Relaxed structures from a DFT study of these cases:
- bis(tert-butylimido)bis(dimethylamido)molybdenum adsorbed on a full inhibitor layer of pyridine (bound by pyridine → C5H4N* + ½ H2; 4.5 per nm²) on bare TiN(100)
- the reaction Mo(NtBu)2(NMe2)2 → Mo(NtBu)2(NMe2)* + NMe2* (Mo(NtBu)2(NMe2)2 = bis(tert-butylimido)bis(dimethylamido)molybdenum) at a full inhibitor layer of pyridine (bound by pyridine → C5H4N* + ½ H2; 4.5 per nm²) on bare TiN(100)
- the reaction [C5H4N]* + Mo(NtBu)2(NMe2)2 → NMe2* + [C5H4N]Mo(NtBu)2(NMe2)* (Mo(NtBu)2(NMe2)2 = bis(tert-butylimido)bis(dimethylamido)molybdenum) at a full inhibitor layer of pyridine (bound by pyridine → C5H4N* + ½ H2; 4.5 per nm²) on bare TiN(100)
- bis(tert-butylimido)bis(dimethylamido)molybdenum adsorbed on a full inhibitor layer of pyridine (bound by pyridine → C5H4N* + ½ H2; 4.5 per nm²), less one molecule per cell, on bare TiN(100)
- the reaction Mo(NtBu)2(NMe2)2 → Mo(NtBu)2(NMe2)* + NMe2* (Mo(NtBu)2(NMe2)2 = bis(tert-butylimido)bis(dimethylamido)molybdenum) at a full inhibitor layer of pyridine (bound by pyridine → C5H4N* + ½ H2; 4.5 per nm²), less one molecule per cell, on bare TiN(100)
- the reaction [C5H4N]* + Mo(NtBu)2(NMe2)2 → NMe2* + [C5H4N]Mo(NtBu)2(NMe2)* (Mo(NtBu)2(NMe2)2 = bis(tert-butylimido)bis(dimethylamido)molybdenum) at a full inhibitor layer of pyridine (bound by pyridine → C5H4N* + ½ H2; 4.5 per nm²), less one molecule per cell, on bare TiN(100)

They can include metastable forms and reference structures, such as a clean host or a free molecule. Learned potentials proposed many of the starting structures, and made any amorphous part.

A slab (C47H58MoN91Ti80), relaxed in r2SCAN+rVV10 with the first 80 atoms held:
277
Lattice="13.3585 0 0 0 13.3585 0 0 0 32.5" pbc="T T F"
N 0 0 6
N 6.679 0 6
Ti 4.676 0.668 6
Ti 11.355 0.668 6
N 2.672 1.336 6
N 9.351 1.336 6
Ti 0.668 2.004 6
Ti 7.347 2.004 6
N 5.343 2.672 6
N 12.023 2.672 6
Ti 3.34 3.34 6
Ti 10.019 3.34 6
N 1.336 4.008 6
N 8.015 4.008 6
Ti 6.011 4.676 6
Ti 12.691 4.676 6
N 4.008 5.343 6
N 10.687 5.343 6
Ti 2.004 6.011 6
Ti 8.683 6.011 6
N 0 6.679 6
N 6.679 6.679 6
Ti 4.676 7.347 6
Ti 11.355 7.347 6
N 2.672 8.015 6
N 9.351 8.015 6
Ti 0.668 8.683 6
Ti 7.347 8.683 6
N 5.343 9.351 6
N 12.023 9.351 6
Ti 3.34 10.019 6
Ti 10.019 10.019 6
N 1.336 10.687 6
N 8.015 10.687 6
Ti 6.011 11.355 6
Ti 12.691 11.355 6
N 4.008 12.023 6
N 10.687 12.023 6
Ti 2.004 12.691 6
Ti 8.683 12.691 6
Ti 0 0 8.112
Ti 6.679 0 8.112
N 4.676 0.668 8.112
N 11.355 0.668 8.112
Ti 2.672 1.336 8.112
Ti 9.351 1.336 8.112
N 0.668 2.004 8.112
N 7.347 2.004 8.112
Ti 5.343 2.672 8.112
Ti 12.023 2.672 8.112
N 3.34 3.34 8.112
N 10.019 3.34 8.112
Ti 1.336 4.008 8.112
Ti 8.015 4.008 8.112
N 6.011 4.676 8.112
N 12.691 4.676 8.112
Ti 4.008 5.343 8.112
Ti 10.687 5.343 8.112
N 2.004 6.011 8.112
N 8.683 6.011 8.112
Ti 0 6.679 8.112
Ti 6.679 6.679 8.112
N 4.676 7.347 8.112
N 11.355 7.347 8.112
Ti 2.672 8.015 8.112
Ti 9.351 8.015 8.112
N 0.668 8.683 8.112
N 7.347 8.683 8.112
Ti 5.343 9.351 8.112
Ti 12.023 9.351 8.112
N 3.34 10.019 8.112
N 10.019 10.019 8.112
Ti 1.336 10.687 8.112
Ti 8.015 10.687 8.112
N 6.011 11.355 8.112
N 12.691 11.355 8.112
Ti 4.008 12.023 8.112
Ti 10.687 12.023 8.112
N 2.004 12.691 8.112
N 8.683 12.691 8.112
Ti 4.674 0.657 10.24
Ti 11.368 0.672 10.219
N 9.35 1.338 10.245
Ti 0.669 1.99 10.249
Ti 7.327 2.002 10.221
N 5.336 2.668 10.249
N 12.029 2.678 10.243
Ti 10.023 3.354 10.228
N 8.022 4.015 10.236
Ti 6.03 4.67 10.225
Ti 12.715 4.666 10.223
N 10.689 5.353 10.245
Ti 1.976 6.005 10.227
Ti 8.657 6.041 10.22
N 6.671 6.679 10.247
N 13.356 6.684 10.241
Ti 4.678 7.342 10.24
Ti 11.361 7.352 10.237
N 9.356 8.03 10.248
Ti 0.689 8.684 10.22
Ti 7.357 8.682 10.245
N 12.017 9.354 10.24
Ti 3.308 10.026 10.236
Ti 9.992 10.049 10.226
Ti 12.706 11.355 10.224
N 10.687 12.034 10.242
Ti 8.67 12.675 10.235
N 6.68 0.001 10.256
N 2.671 1.319 10.266
Ti 3.331 3.304 10.252
N 1.34 3.991 10.254
N 4.004 5.33 10.251
N 2.676 8.007 10.253
N 5.335 9.355 10.265
N 1.336 10.685 10.251
N 8.005 10.685 10.263
Ti 6.023 11.37 10.253
N 4.006 12.015 10.257
Ti 1.998 12.684 10.259
N -0.001 13.355 10.257
N 4.694 0.67 12.23
Ti 9.358 1.359 12.231
Ti 4.002 5.325 12.237
Ti 10.692 5.364 12.231
N 0.652 8.688 12.231
Ti 12.017 9.353 12.242
N 12.682 11.338 12.241
N 11.336 0.726 12.26
N 0.683 1.954 12.315
N 7.392 2.047 12.253
Ti 8.029 4.027 12.336
N 5.987 4.648 12.29
N 12.684 4.721 12.274
N 2.02 5.958 12.272
N 8.725 6.048 12.259
N 7.31 8.651 12.303
Ti 5.338 9.334 12.256
N 10.048 10.056 12.282
N 1.961 12.651 12.314
Ti 6.7 0.024 12.435
Ti 5.343 2.667 12.368
Ti 12.008 2.7 12.409
N 3.338 3.323 12.447
N 10.024 3.359 12.407
Ti 1.336 3.974 12.377
Ti 0.01 6.678 12.41
Ti 6.665 6.661 12.424
N 4.669 7.329 12.417
N 11.359 7.353 12.412
Ti 2.676 7.991 12.359
Ti 9.357 8.038 12.36
N 3.329 10.008 12.415
N 6.01 11.347 12.43
Ti 4.005 12 12.366
Ti 10.655 12.049 12.398
N 8.681 12.709 12.414
Ti 13.331 13.351 12.377
Ti 2.681 1.308 12.461
Ti 7.996 10.676 12.45
Ti 1.299 10.658 12.592
N 5.812 2.101 14.43
N 0.626 3.656 14.447
N 7.854 4.749 14.389
N 2.07 7.533 14.421
N 9.139 8.737 14.427
H 12.774 8.838 14.436
H 12.072 10.5 14.446
C 11.312 12.536 14.438
N 3.832 12.68 14.395
N 12.572 13.074 14.442
C 3.171 0.516 14.486
C 6.546 0.943 14.456
C 12.714 3.131 14.45
C 7.125 5.912 14.465
C 0.801 7.013 14.456
C 8.334 9.848 14.49
N 0.83 10.408 14.47
C 12.898 9.874 14.815
H 9.04 3.326 15.289
H 2.737 10.397 15.325
H 4.935 11.177 15.282
H 5.02 3.73 15.422
H 10.303 7.326 15.379
H 3.811 8.045 15.414
H 0.795 0.485 15.509
C 5.627 2.835 15.533
C 8.476 4.239 15.455
H 2.256 4.354 15.5
C 2.802 7.658 15.535
C 9.649 8.181 15.53
C 4.392 12.102 15.462
C 13.163 0.055 15.589
C 1.259 3.93 15.589
C 1.706 10.621 15.596
C 7.182 0.616 15.66
H 11.093 2.523 15.713
C 12.092 2.947 15.687
C 6.955 6.475 15.732
C 0.259 6.726 15.711
H 9.667 11.95 15.669
C 10.657 12.386 15.663
H 7.815 13.096 15.693
C 3.044 1.068 15.762
H 12.609 6.325 15.768
H 6.37 7.384 15.837
C 7.911 10.251 15.762
H 7.204 11.069 15.849
H 2.528 2.013 15.874
H 12.749 9.794 15.898
H 1.68 11.658 15.959
H 1.447 9.968 16.436
C 8.396 4.822 16.708
C 4.294 12.63 16.734
C 7.017 1.388 16.804
C 6.192 2.504 16.751
C 0.689 3.709 16.834
C 7.593 5.944 16.849
C 2.312 7.335 16.79
C 9.342 8.635 16.802
C 12.556 13.25 16.824
C 3.584 0.456 16.884
C 12.749 3.226 16.881
C 0.998 6.89 16.875
C 8.406 9.654 16.918
C 11.269 12.733 16.861
H 8.924 4.384 17.546
H 6.02 3.133 17.615
H 4.762 12.123 17.572
H 13.08 0.199 17.72
H 7.519 1.117 17.728
H 1.25 3.94 17.731
H 2.945 7.453 17.663
H 9.783 8.16 17.669
H 12.26 3.052 17.834
H 7.486 6.418 17.817
H 0.566 6.639 17.838
H 10.75 12.599 17.805
H 3.485 0.917 17.862
H 8.071 9.99 17.893
H 0.8 11.635 18.382
H 5.282 6.023 18.506
H 0.283 9.237 18.675
H 7.325 12.089 18.802
H 2.315 12.277 19.034
C 1.519 11.554 19.207
H 5.465 0.387 19.274
H 7.003 7.84 19.322
Mo 3.984 9.847 19.308
N 2.052 10.208 19.273
C 1.003 9.239 19.508
H 3.975 5.561 19.603
C 5.021 5.872 19.555
H 1.423 8.239 19.607
N 4.423 8.197 19.731
N 5.063 11.136 19.827
C 7.369 11.877 19.874
H 5.642 5.069 19.961
H 7.733 10.857 20.011
H 0.996 11.82 20.138
C 5.488 0.111 20.331
C 5.219 7.171 20.349
C 6.693 7.59 20.339
H 8.077 12.568 20.34
H 0.446 9.477 20.426
C 5.976 12.023 20.495
H 4.48 0.215 20.738
H 7.337 6.795 20.728
H 6.149 0.807 20.855
H 6.824 8.483 20.952
H 3.69 6.694 21.809
C 4.744 6.978 21.793
C 6.023 11.655 21.981
H 6.366 10.626 22.1
H 5.325 6.197 22.29
H 4.855 7.91 22.348
H 5.026 11.732 22.418
H 6.7 12.319 22.525

A slab (C35H28N87Ti80), relaxed in r2SCAN+rVV10 with the first 80 atoms held:
230
Lattice="13.3585 0 0 0 13.3585 0 0 0 25" pbc="T T F"
N 0 0 6
N 6.679 0 6
Ti 4.676 0.668 6
Ti 11.355 0.668 6
N 2.672 1.336 6
N 9.351 1.336 6
Ti 0.668 2.004 6
Ti 7.347 2.004 6
N 5.343 2.672 6
N 12.023 2.672 6
Ti 3.34 3.34 6
Ti 10.019 3.34 6
N 1.336 4.008 6
N 8.015 4.008 6
Ti 6.011 4.676 6
Ti 12.691 4.676 6
N 4.008 5.343 6
N 10.687 5.343 6
Ti 2.004 6.011 6
Ti 8.683 6.011 6
N 0 6.679 6
N 6.679 6.679 6
Ti 4.676 7.347 6
Ti 11.355 7.347 6
N 2.672 8.015 6
N 9.351 8.015 6
Ti 0.668 8.683 6
Ti 7.347 8.683 6
N 5.343 9.351 6
N 12.023 9.351 6
Ti 3.34 10.019 6
Ti 10.019 10.019 6
N 1.336 10.687 6
N 8.015 10.687 6
Ti 6.011 11.355 6
Ti 12.691 11.355 6
N 4.008 12.023 6
N 10.687 12.023 6
Ti 2.004 12.691 6
Ti 8.683 12.691 6
Ti 0 0 8.112
Ti 6.679 0 8.112
N 4.676 0.668 8.112
N 11.355 0.668 8.112
Ti 2.672 1.336 8.112
Ti 9.351 1.336 8.112
N 0.668 2.004 8.112
N 7.347 2.004 8.112
Ti 5.343 2.672 8.112
Ti 12.023 2.672 8.112
N 3.34 3.34 8.112
N 10.019 3.34 8.112
Ti 1.336 4.008 8.112
Ti 8.015 4.008 8.112
N 6.011 4.676 8.112
N 12.691 4.676 8.112
Ti 4.008 5.343 8.112
Ti 10.687 5.343 8.112
N 2.004 6.011 8.112
N 8.683 6.011 8.112
Ti 0 6.679 8.112
Ti 6.679 6.679 8.112
N 4.676 7.347 8.112
N 11.355 7.347 8.112
Ti 2.672 8.015 8.112
Ti 9.351 8.015 8.112
N 0.668 8.683 8.112
N 7.347 8.683 8.112
Ti 5.343 9.351 8.112
Ti 12.023 9.351 8.112
N 3.34 10.019 8.112
N 10.019 10.019 8.112
Ti 1.336 10.687 8.112
Ti 8.015 10.687 8.112
N 6.011 11.355 8.112
N 12.691 11.355 8.112
Ti 4.008 12.023 8.112
Ti 10.687 12.023 8.112
N 2.004 12.691 8.112
N 8.683 12.691 8.112
Ti 4.681 0.657 10.238
Ti 11.37 0.674 10.229
Ti 7.329 2.002 10.228
Ti 10.025 3.35 10.235
N 8.023 4.012 10.243
Ti 6.03 4.668 10.227
Ti 12.717 4.673 10.23
N 10.688 5.348 10.249
Ti 1.979 6.01 10.236
Ti 8.658 6.035 10.223
N 6.67 6.676 10.245
N 13.354 6.677 10.241
Ti 4.673 7.338 10.238
Ti 11.354 7.346 10.234
N 2.677 8.007 10.247
N 9.353 8.026 10.25
Ti 0.682 8.648 10.207
Ti 7.353 8.679 10.243
N 12.016 9.354 10.239
Ti 3.344 10.013 10.23
Ti 9.987 10.043 10.223
N 1.333 10.689 10.234
Ti 6.026 11.375 10.248
Ti 12.668 11.375 10.215
N 4.009 12.018 10.248
N 10.681 12.034 10.244
Ti 2.006 12.726 10.23
Ti 8.68 12.673 10.242
N 6.684 0.001 10.257
N 13.356 0.001 10.253
N 2.673 1.332 10.26
N 9.351 1.337 10.253
Ti 0.658 1.992 10.256
N 5.337 2.668 10.25
N 12.027 2.679 10.251
Ti 3.328 3.303 10.256
N 1.34 3.995 10.26
N 4.001 5.329 10.256
N 5.345 9.353 10.257
N 8.004 10.685 10.261
N 4.688 0.66 12.238
Ti 9.359 1.349 12.241
Ti 3.999 5.332 12.241
Ti 10.693 5.358 12.236
Ti 5.328 9.34 12.25
Ti 12.02 9.353 12.216
Ti 1.343 10.681 12.206
N 11.342 0.709 12.293
N 0.687 1.961 12.318
N 7.392 2.04 12.266
Ti 8.032 4.029 12.349
N 5.984 4.647 12.289
N 12.679 4.719 12.282
N 2.016 5.975 12.305
N 8.719 6.042 12.27
N 7.307 8.649 12.289
N 0.652 8.721 12.257
N 10.045 10.044 12.29
N 12.705 11.317 12.269
N 1.96 12.66 12.291
Ti 6.691 0.016 12.438
Ti 5.346 2.668 12.366
Ti 12.018 2.688 12.424
N 3.339 3.329 12.445
N 10.025 3.355 12.416
Ti 1.331 3.987 12.384
Ti 0.004 6.7 12.411
Ti 6.664 6.662 12.415
N 4.668 7.332 12.415
N 11.354 7.358 12.412
Ti 2.663 8.006 12.359
Ti 9.356 8.036 12.362
N 3.328 10.014 12.403
Ti 7.991 10.676 12.439
N 6.009 11.347 12.428
Ti 4.004 12.002 12.355
Ti 10.673 12.022 12.411
N 8.683 12.702 12.418
Ti 13.329 13.339 12.381
Ti 2.685 1.303 12.451
N 5.773 2.077 14.425
N 7.81 4.751 14.417
N 1.964 7.73 14.434
N 9.068 8.724 14.442
N 3.665 12.593 14.407
C 3.135 0.495 14.488
C 6.475 0.898 14.463
C 12.746 3.093 14.469
N 0.619 3.702 14.457
C 7.068 5.908 14.458
C 0.709 7.175 14.455
C 8.261 9.836 14.473
C 11.404 12.337 14.452
N 12.64 12.926 14.456
H 4.388 10.893 15.323
H 8.938 3.327 15.392
H 4.979 3.71 15.406
H 10.158 7.292 15.446
H 0.892 0.271 15.522
C 5.542 2.788 15.532
C 8.35 4.231 15.522
H 2.182 4.568 15.49
H 3.575 8.523 15.451
C 3.973 11.882 15.498
C 1.222 4.068 15.593
C 2.575 8.111 15.563
C 9.51 8.157 15.567
C 13.286 13.15 15.603
C 7.014 0.515 15.697
H 11.198 2.338 15.748
C 12.157 2.847 15.713
C 6.792 6.449 15.717
H 12.451 6.6 15.742
C 0.079 7.05 15.698
C 7.769 10.23 15.724
H 9.859 11.529 15.691
C 10.838 11.991 15.682
H 7.635 12.986 15.742
C 2.991 1.034 15.772
H 6.191 7.351 15.779
H 7.053 11.044 15.77
H 2.602 2.04 15.875
C 6.005 2.4 16.777
C 0.666 3.838 16.841
C 8.157 4.788 16.776
C 1.978 8.002 16.807
C 9.147 8.609 16.825
C 3.796 12.372 16.778
C 12.769 12.797 16.839
C 3.311 0.31 16.912
C 6.779 1.25 16.853
C 12.788 3.207 16.899
C 7.332 5.901 16.876
C 0.696 7.467 16.871
C 8.214 9.635 16.901
C 11.513 12.208 16.878
H 5.793 3.008 17.646
H 8.615 4.334 17.646
H 4.053 11.764 17.636
H 1.191 4.155 17.733
H 9.546 8.128 17.709
H 2.503 8.335 17.693
H 13.346 12.992 17.735
H 7.198 0.931 17.803
H 7.133 6.352 17.843
H 0.19 7.37 17.826
H 11.065 11.915 17.822
H 3.184 0.751 17.895
H 12.322 2.998 17.857
H 7.849 9.978 17.864

A slab (C47H58MoN91Ti80, net moment 0.9 μB), relaxed in r2SCAN+rVV10 with the first 80 atoms held:
277
Lattice="13.3585 0 0 0 13.3585 0 0 0 32.5" pbc="T T F"
N 0 0 6
N 6.679 0 6
Ti 4.676 0.668 6
Ti 11.355 0.668 6
N 2.672 1.336 6
N 9.351 1.336 6
Ti 0.668 2.004 6
Ti 7.347 2.004 6
N 5.343 2.672 6
N 12.023 2.672 6
Ti 3.34 3.34 6
Ti 10.019 3.34 6
N 1.336 4.008 6
N 8.015 4.008 6
Ti 6.011 4.676 6
Ti 12.691 4.676 6
N 4.008 5.343 6
N 10.687 5.343 6
Ti 2.004 6.011 6
Ti 8.683 6.011 6
N 0 6.679 6
N 6.679 6.679 6
Ti 4.676 7.347 6
Ti 11.355 7.347 6
N 2.672 8.015 6
N 9.351 8.015 6
Ti 0.668 8.683 6
Ti 7.347 8.683 6
N 5.343 9.351 6
N 12.023 9.351 6
Ti 3.34 10.019 6
Ti 10.019 10.019 6
N 1.336 10.687 6
N 8.015 10.687 6
Ti 6.011 11.355 6
Ti 12.691 11.355 6
N 4.008 12.023 6
N 10.687 12.023 6
Ti 2.004 12.691 6
Ti 8.683 12.691 6
Ti 0 0 8.112
Ti 6.679 0 8.112
N 4.676 0.668 8.112
N 11.355 0.668 8.112
Ti 2.672 1.336 8.112
Ti 9.351 1.336 8.112
N 0.668 2.004 8.112
N 7.347 2.004 8.112
Ti 5.343 2.672 8.112
Ti 12.023 2.672 8.112
N 3.34 3.34 8.112
N 10.019 3.34 8.112
Ti 1.336 4.008 8.112
Ti 8.015 4.008 8.112
N 6.011 4.676 8.112
N 12.691 4.676 8.112
Ti 4.008 5.343 8.112
Ti 10.687 5.343 8.112
N 2.004 6.011 8.112
N 8.683 6.011 8.112
Ti 0 6.679 8.112
Ti 6.679 6.679 8.112
N 4.676 7.347 8.112
N 11.355 7.347 8.112
Ti 2.672 8.015 8.112
Ti 9.351 8.015 8.112
N 0.668 8.683 8.112
N 7.347 8.683 8.112
Ti 5.343 9.351 8.112
Ti 12.023 9.351 8.112
N 3.34 10.019 8.112
N 10.019 10.019 8.112
Ti 1.336 10.687 8.112
Ti 8.015 10.687 8.112
N 6.011 11.355 8.112
N 12.691 11.355 8.112
Ti 4.008 12.023 8.112
Ti 10.687 12.023 8.112
N 2.004 12.691 8.112
N 8.683 12.691 8.112
Ti 4.674 0.657 10.24
Ti 11.368 0.673 10.22
N 9.35 1.338 10.246
Ti 0.669 1.99 10.249
Ti 7.327 2.002 10.222
N 5.336 2.668 10.249
N 12.028 2.679 10.243
Ti 10.023 3.355 10.228
N 8.022 4.015 10.236
Ti 6.031 4.671 10.225
Ti 12.715 4.667 10.224
N 10.689 5.353 10.245
Ti 1.976 6.005 10.228
Ti 8.657 6.041 10.221
N 6.672 6.679 10.247
N 13.356 6.684 10.242
Ti 4.679 7.342 10.239
Ti 11.361 7.352 10.238
N 2.676 8.007 10.249
N 9.356 8.03 10.248
Ti 0.689 8.683 10.219
Ti 7.358 8.682 10.246
N 12.017 9.354 10.24
Ti 3.308 10.026 10.236
Ti 9.992 10.049 10.226
Ti 12.705 11.356 10.224
N 10.687 12.034 10.243
Ti 8.67 12.674 10.236
N 6.68 0.002 10.256
N 2.671 1.319 10.266
Ti 3.331 3.304 10.253
N 1.34 3.992 10.254
N 4.004 5.33 10.251
N 5.336 9.355 10.264
N 1.336 10.685 10.252
N 8.005 10.685 10.262
Ti 6.024 11.37 10.254
N 4.007 12.016 10.256
Ti 1.998 12.685 10.259
N -0.001 13.356 10.256
N 4.694 0.67 12.231
Ti 9.358 1.358 12.231
Ti 4.002 5.325 12.236
Ti 10.692 5.364 12.232
N 0.652 8.688 12.232
Ti 12.016 9.352 12.239
N 12.682 11.338 12.242
N 11.336 0.725 12.261
N 0.683 1.955 12.315
N 7.391 2.047 12.254
Ti 8.027 4.028 12.336
N 5.987 4.649 12.291
N 12.684 4.721 12.275
N 2.021 5.959 12.272
N 8.724 6.047 12.261
N 7.311 8.652 12.304
Ti 5.338 9.335 12.254
N 10.048 10.055 12.283
N 1.962 12.651 12.315
Ti 6.7 0.024 12.432
Ti 5.342 2.666 12.367
Ti 12.008 2.701 12.408
N 3.338 3.325 12.448
N 10.024 3.359 12.407
Ti 1.336 3.974 12.376
Ti 0.012 6.68 12.411
Ti 6.665 6.662 12.423
N 4.669 7.33 12.417
N 11.36 7.353 12.413
Ti 2.678 7.991 12.352
Ti 9.356 8.038 12.36
N 3.329 10.008 12.415
Ti 7.996 10.676 12.448
N 6.01 11.347 12.43
Ti 4.005 12.002 12.362
Ti 10.656 12.049 12.398
N 8.682 12.709 12.414
Ti 13.331 13.352 12.375
Ti 2.681 1.308 12.457
Ti 1.3 10.659 12.585
N 5.811 2.098 14.431
N 0.624 3.657 14.449
N 7.851 4.749 14.391
N 2.083 7.539 14.413
N 9.138 8.739 14.431
C 11.315 12.537 14.44
N 3.836 12.683 14.396
N 12.574 13.077 14.441
C 3.172 0.518 14.486
C 6.551 0.941 14.455
C 12.711 3.134 14.451
C 7.127 5.916 14.467
C 0.813 7.02 14.463
H 12.779 8.842 14.454
C 8.335 9.854 14.491
N 0.836 10.411 14.471
H 12.079 10.503 14.452
C 12.905 9.88 14.824
H 9.034 3.324 15.289
H 2.748 10.412 15.309
H 4.957 11.192 15.274
H 5.018 3.724 15.426
H 10.303 7.33 15.385
H 3.841 8.04 15.371
H 0.795 0.499 15.502
C 5.629 2.831 15.535
C 8.475 4.24 15.455
H 2.255 4.35 15.504
C 2.832 7.664 15.515
C 9.652 8.188 15.534
C 4.403 12.109 15.461
C 13.165 0.067 15.586
C 1.256 3.93 15.592
C 1.717 10.624 15.59
C 7.197 0.622 15.655
H 11.085 2.535 15.712
C 12.085 2.956 15.687
C 6.969 6.484 15.734
C 0.29 6.737 15.728
H 9.673 11.953 15.676
C 10.662 12.392 15.667
H 7.839 13.108 15.684
C 3.043 1.068 15.765
H 12.641 6.337 15.801
H 6.391 7.399 15.836
C 7.923 10.266 15.765
H 7.224 11.092 15.848
H 2.525 2.011 15.878
H 12.758 9.811 15.908
H 1.685 11.658 15.963
H 1.469 9.96 16.426
C 8.405 4.826 16.707
C 4.301 12.634 16.733
C 7.035 1.394 16.799
C 6.202 2.504 16.751
C 0.683 3.714 16.837
C 2.359 7.345 16.778
C 9.357 8.653 16.806
C 12.559 13.269 16.822
C 3.583 0.456 16.886
C 12.74 3.237 16.882
C 7.61 5.954 16.85
C 1.045 6.903 16.882
C 8.427 9.678 16.921
C 11.272 12.749 16.863
H 8.936 4.388 17.543
H 6.033 3.135 17.614
H 3.002 7.46 17.643
H 4.782 12.14 17.57
H 13.08 0.232 17.714
H 7.55 1.131 17.719
H 1.243 3.946 17.734
H 9.803 8.182 17.672
H 12.247 3.068 17.834
H 7.515 6.434 17.817
H 10.753 12.62 17.808
H 3.48 0.915 17.865
H 0.625 6.654 17.851
H 8.11 10.027 17.898
H 0.813 11.678 18.347
H 5.27 6.175 18.507
H 0.329 9.271 18.62
H 7.276 12.119 18.789
H 2.254 12.362 19.116
H 5.461 0.471 19.205
C 1.465 11.618 19.226
H 7.008 7.946 19.319
N 2.027 10.284 19.331
Mo 3.958 9.959 19.423
C 0.991 9.284 19.497
H 3.975 5.695 19.611
C 5.023 5.998 19.555
H 1.432 8.296 19.616
N 4.428 8.311 19.819
H 5.644 5.18 19.927
N 5.022 11.269 19.919
C 7.341 11.963 19.869
H 7.691 10.946 20.053
H 0.864 11.865 20.113
C 5.501 0.258 20.275
C 6.72 7.69 20.341
H 8.072 12.665 20.278
C 5.247 7.271 20.383
H 0.372 9.504 20.378
C 5.967 12.174 20.514
H 4.504 0.405 20.697
H 6.186 0.97 20.742
H 7.368 6.888 20.704
H 6.871 8.574 20.963
C 4.81 7.036 21.833
H 3.755 6.762 21.87
C 6.042 11.89 22.017
H 6.357 10.859 22.191
H 5.398 6.233 22.283
H 4.95 7.946 22.419
H 5.062 12.03 22.476
H 6.756 12.563 22.499
